Relaxed surfaces of VCu3Te2S2 (Cmm2)

Miller indices refer to the conventional cell with roughly a = 7.9 Å, b = 7.9 Å, c = 5.6 Å. A slab's termination, or an adsorbate's site, needn't be the most stable one. Unless it was free, the lattice is the bulk crystal's, which may come from another functional.

A (110) slab (18 Cu, 12 S, 12 Te and 6 V atoms), relaxed in r2SCAN+rVV10:
48
Lattice="7.9042 0 0 0.0714 7.9039 0 0 0 31.3863" pbc="T T F"
Cu 3.91 3.96 7.604
Te 3.799 1.695 8.505
Te 7.793 5.768 8.454
S 7.766 1.641 8.877
S 3.852 5.67 8.93
V 7.814 7.733 10.048
Cu 5.837 1.722 10.06
Cu 1.744 1.875 10.093
V 3.819 3.772 10.13
Cu 1.851 5.643 10.065
Cu 5.812 5.796 10.082
S 1.994 3.752 11.343
S 5.989 7.704 11.315
Te 5.875 3.731 11.606
Te 1.969 7.684 11.582
Cu 3.658 3.753 12.902
Cu 7.652 7.711 12.873
Te 3.638 1.534 14.186
Te 7.629 5.493 14.173
S 7.586 1.462 14.442
S 3.669 5.413 14.456
Cu 5.676 1.547 15.691
Cu 1.569 1.695 15.693
V 3.643 3.587 15.701
Cu 1.751 5.491 15.695
Cu 5.566 5.638 15.693
V 7.634 7.542 15.686
S 1.82 3.58 16.945
S 5.808 7.533 16.93
Te 5.692 3.573 17.213
Te 1.783 7.528 17.2
Cu 3.474 3.57 18.514
Cu 7.468 7.528 18.484
Te 3.481 1.349 19.804
Te 7.47 5.312 19.78
S 7.413 1.289 20.044
S 3.496 5.234 20.071
Cu 5.523 1.448 21.321
Cu 1.388 1.522 21.294
V 3.451 3.409 21.339
Cu 1.575 5.331 21.326
Cu 5.406 5.393 21.304
V 7.447 7.368 21.256
S 1.638 3.402 22.509
S 5.55 7.352 22.457
Te 5.416 3.412 22.932
Te 1.62 7.369 22.881
Cu 7.259 7.279 23.783

A (201) slab (12 Cu, 8 S, 8 Te and 4 V atoms), relaxed in r2SCAN+rVV10 with the first 16 atoms held:
32
Lattice="7.9042 0 0 -3.739 6.9639 0 0 0 25.7627" pbc="T T F"
Cu 2.032 1.148 10.463
Cu 4.115 4.63 10.463
Cu 6.131 1.061 10.582
Te -1.572 5.668 11.232
S 0.14 2.014 11.386
S 2.457 5.888 11.386
Te 4.099 2.276 11.484
V -3.624 6.895 12.117
Cu 0.127 2.288 13.646
Cu 2.21 5.77 13.646
Cu -1.596 5.682 13.765
Te 2.345 3.325 14.414
S -1.531 3.545 14.568
S 0.317 6.636 14.568
Te -3.628 6.897 14.667
V 0.293 4.552 15.3
Te 0.131 4.649 6.692
Cu 2.064 3.493 7.703
Cu -1.874 3.587 7.667
Cu 0.119 6.919 7.667
Te 6.106 1.076 8.006
S 2.196 1.324 8.22
S 4.037 4.403 8.22
V 4.05 2.305 8.932
Cu -1.748 3.371 16.823
Cu 0.369 6.909 16.823
Cu 2.307 3.348 16.937
S 2.444 1.208 17.723
S 4.257 4.239 17.723
Te 6.284 0.969 17.788
Te 0.276 4.563 17.861
V 4.216 2.206 18.362

A (021) slab (12 Cu, 8 S, 8 Te and 4 V atoms), relaxed in r2SCAN+rVV10 with the first 16 atoms held:
32
Lattice="7.7612 0 0 3.8806 6.886 0 0 0 26.0917" pbc="T T F"
V 7.761 4.506 10.558
S 7.761 2.412 11.26
Te 5.667 5.682 11.415
Te 9.855 5.682 11.415
S 3.881 2.144 11.628
Cu 1.94 3.223 12.133
Cu 5.821 3.223 12.133
Cu 7.761 6.834 12.255
V 3.881 2.116 13.836
S 3.881 0.022 14.538
Te 5.975 3.291 14.693
Te 9.548 3.291 14.693
S 3.881 6.639 14.907
Cu 1.94 0.832 15.411
Cu 5.821 0.832 15.411
Cu 3.881 4.443 15.534
V 3.881 6.847 7.355
Te 2.063 1.17 7.986
Te 5.698 1.17 7.986
S 3.881 4.817 7.996
S 7.761 4.529 8.356
Cu 5.83 5.627 8.859
Cu 9.693 5.627 8.859
Cu 7.761 2.321 8.966
V 3.881 6.61 17.125
S 3.881 4.506 17.805
Te 2.087 0.896 17.994
Te 5.674 0.896 17.994
Cu 7.761 2.274 18.255
Cu 5.933 5.253 18.261
Cu 9.59 5.253 18.261
S 7.761 4.316 18.961

A (110) slab (24 Cu, 16 S, 16 Te and 8 V atoms), relaxed in r2SCAN+rVV10 with the first 22 atoms held:
64
Lattice="7.9042 0 0 0.0714 7.9039 0 0 0 36.995" pbc="T T F"
Cu 5.67 1.545 15.693
Cu 1.572 1.693 15.693
V 3.642 3.591 15.693
Cu 1.754 5.497 15.693
Cu 5.559 5.644 15.693
V 7.63 7.543 15.693
S 1.818 3.583 16.938
S 5.806 7.535 16.938
Te 5.694 3.576 17.206
Te 1.778 7.528 17.206
Cu 3.477 3.581 18.498
Cu 7.465 7.533 18.498
Te 3.461 1.363 19.789
Te 7.449 5.315 19.789
S 7.406 1.287 20.057
S 3.489 5.239 20.057
Cu 5.493 1.369 21.302
Cu 1.394 1.517 21.302
V 3.465 3.415 21.302
Cu 1.576 5.321 21.302
Cu 5.382 5.469 21.302
V 7.453 7.367 21.302
Cu 3.911 3.963 7.605
Te 3.798 1.698 8.507
Te 7.793 5.773 8.457
S 7.765 1.645 8.88
S 3.852 5.673 8.93
Cu 5.836 1.724 10.062
Cu 1.744 1.878 10.094
V 3.819 3.776 10.13
Cu 1.852 5.646 10.066
Cu 5.811 5.799 10.084
V 7.813 7.736 10.051
S 1.993 3.755 11.342
S 5.988 7.707 11.318
Te 5.875 3.734 11.607
Te 1.968 7.687 11.584
Cu 3.657 3.756 12.9
Cu 7.651 7.713 12.876
Te 3.637 1.535 14.182
Te 7.627 5.496 14.177
S 7.584 1.461 14.447
S 3.668 5.418 14.451
S 1.643 3.406 22.548
S 5.625 7.358 22.544
Te 5.512 3.4 22.818
Te 1.604 7.354 22.813
Cu 3.294 3.395 24.119
Cu 7.287 7.354 24.095
Te 3.301 1.174 25.411
Te 7.29 5.136 25.388
S 7.232 1.114 25.653
S 3.315 5.059 25.677
Cu 1.208 1.346 26.901
Cu 5.342 1.272 26.929
V 3.27 3.234 26.944
Cu 1.395 5.157 26.933
Cu 5.225 5.218 26.911
V 7.266 7.192 26.865
S 1.457 3.227 28.115
S 5.369 7.176 28.065
Te 5.234 3.236 28.538
Te 1.44 7.194 28.488
Cu 7.079 7.102 29.39
